Relaxed structures: FrKCl2

In FrKCl2, one K atom in 7 was replaced by Na, Rb or Ba. All runs used one cell of 28 atoms, in which the atoms and the lattice relaxed.

FrKCl2 (R-3m), relaxed in r2SCAN+rVV10:
{"group": "R-3m", "cell": {"a": 4.629, "c": 23.633}, "sites": [["Cl", "6c", 0, 0, 0.2382], ["Fr", "3a", 0, 0, 0], ["K", "3b", 0, 0, 0.5]]}

Na substituting for K in FrKCl2 (R-3m), 1 in 7, relaxed in r2SCAN:
{"group": "R-3", "cell": {"a": 12.325, "c": 23.658}, "sites": [["Cl", "6c", 0, 0, 0.2621], ["Cl", "18f", 0.0417, 0.8189, 0.9306], ["Cl", "18f", 0.0502, 0.8104, 0.405], ["Fr", "3b", 0, 0, 0.5], ["Fr", "18f", 0.0422, 0.8044, 0.1675], ["K", "18f", 0.052, 0.8097, 0.6666], ["Na", "3a", 0, 0, 0]]}

Na substituting for K in FrKCl2 (R-3m), 1 in 7, relaxed in PBEsol:
{"group": "R-3", "cell": {"a": 12.229, "c": 23.231}, "sites": [["Cl", "6c", 0, 0, 0.2614], ["Cl", "18f", 0.0431, 0.8186, 0.9297], ["Cl", "18f", 0.0495, 0.8103, 0.4059], ["Fr", "3b", 0, 0, 0.5], ["Fr", "18f", 0.044, 0.8062, 0.1673], ["K", "18f", 0.0507, 0.8093, 0.6665], ["Na", "3a", 0, 0, 0]]}

Na substituting for K in FrKCl2 (R-3m), 1 in 7, relaxed in r2SCAN+rVV10:
{"group": "R-3", "cell": {"a": 12.135, "c": 23.531}, "sites": [["Cl", "6c", 0, 0, 0.2377], ["Cl", "18f", 0.0408, 0.2216, 0.4309], ["Cl", "18f", 0.0507, 0.2401, 0.9046], ["Fr", "3a", 0, 0, 0], ["Fr", "18f", 0.0411, 0.238, 0.6677], ["K", "18f", 0.0527, 0.2426, 0.1667], ["Na", "3b", 0, 0, 0.5]]}

Rb substituting for K in FrKCl2 (R-3m), 1 in 7, relaxed in r2SCAN:
{"group": "R-3", "cell": {"a": 12.493, "c": 23.788}, "sites": [["Cl", "6c", 0, 0, 0.2612], ["Cl", "18f", 0.0463, 0.8091, 0.4053], ["Cl", "18f", 0.0511, 0.8051, 0.9271], ["Fr", "3b", 0, 0, 0.5], ["Fr", "18f", 0.0508, 0.8127, 0.166], ["K", "18f", 0.0452, 0.8093, 0.6667], ["Rb", "3a", 0, 0, 0]]}

Rb substituting for K in FrKCl2 (R-3m), 1 in 7, relaxed in PBEsol:
{"group": "R-3", "cell": {"a": 12.375, "c": 23.392}, "sites": [["Cl", "6c", 0, 0, 0.2398], ["Cl", "18f", 0.0467, 0.2376, 0.9062], ["Cl", "18f", 0.0499, 0.2448, 0.4262], ["Fr", "3a", 0, 0, 0], ["Fr", "18f", 0.0495, 0.2381, 0.6662], ["K", "18f", 0.046, 0.2364, 0.1667], ["Rb", "3b", 0, 0, 0.5]]}

Rb substituting for K in FrKCl2 (R-3m), 1 in 7, relaxed in r2SCAN+rVV10:
{"group": "R-3", "cell": {"a": 12.305, "c": 23.659}, "sites": [["Cl", "6c", 0, 0, 0.2616], ["Cl", "18f", 0.0463, 0.8089, 0.405], ["Cl", "18f", 0.0513, 0.8047, 0.9274], ["Fr", "3b", 0, 0, 0.5], ["Fr", "18f", 0.0509, 0.8131, 0.1659], ["K", "18f", 0.0451, 0.8093, 0.6666], ["Rb", "3a", 0, 0, 0]]}

Ba substituting for K in FrKCl2 (R-3m), 1 in 7, spin-polarized, relaxed in r2SCAN:
{"group": "R-3", "cell": {"a": 12.519, "c": 23.646}, "sites": [["Ba", "3b", 0, 0, 0.5], ["Cl", "6c", 0, 0, 0.2364], ["Cl", "18f", 0.0456, 0.2396, 0.906], ["Cl", "18f", 0.0502, 0.243, 0.4338], ["Fr", "3a", 0, 0, 0], ["Fr", "18f", 0.047, 0.2347, 0.6665], ["K", "18f", 0.0414, 0.231, 0.1655]]}

Ba substituting for K in FrKCl2 (R-3m), 1 in 7, spin-polarized, relaxed in PBEsol:
{"group": "R-3", "cell": {"a": 12.36, "c": 23.349}, "sites": [["Ba", "3a", 0, 0, 0], ["Cl", "6c", 0, 0, 0.262], ["Cl", "18f", 0.0455, 0.8061, 0.4063], ["Cl", "18f", 0.0483, 0.8108, 0.9327], ["Fr", "3b", 0, 0, 0.5], ["Fr", "18f", 0.0469, 0.8105, 0.1672], ["K", "18f", 0.0429, 0.8108, 0.666]]}

Ba substituting for K in FrKCl2 (R-3m), 1 in 7, spin-polarized, relaxed in r2SCAN+rVV10:
{"group": "R-3", "cell": {"a": 12.357, "c": 23.445}, "sites": [["Ba", "3b", 0, 0, 0.5], ["Cl", "6c", 0, 0, 0.2364], ["Cl", "18f", 0.0453, 0.2396, 0.9054], ["Cl", "18f", 0.0499, 0.2427, 0.4335], ["Fr", "3a", 0, 0, 0], ["Fr", "18f", 0.0472, 0.2354, 0.6667], ["K", "18f", 0.0418, 0.2312, 0.1656]]}
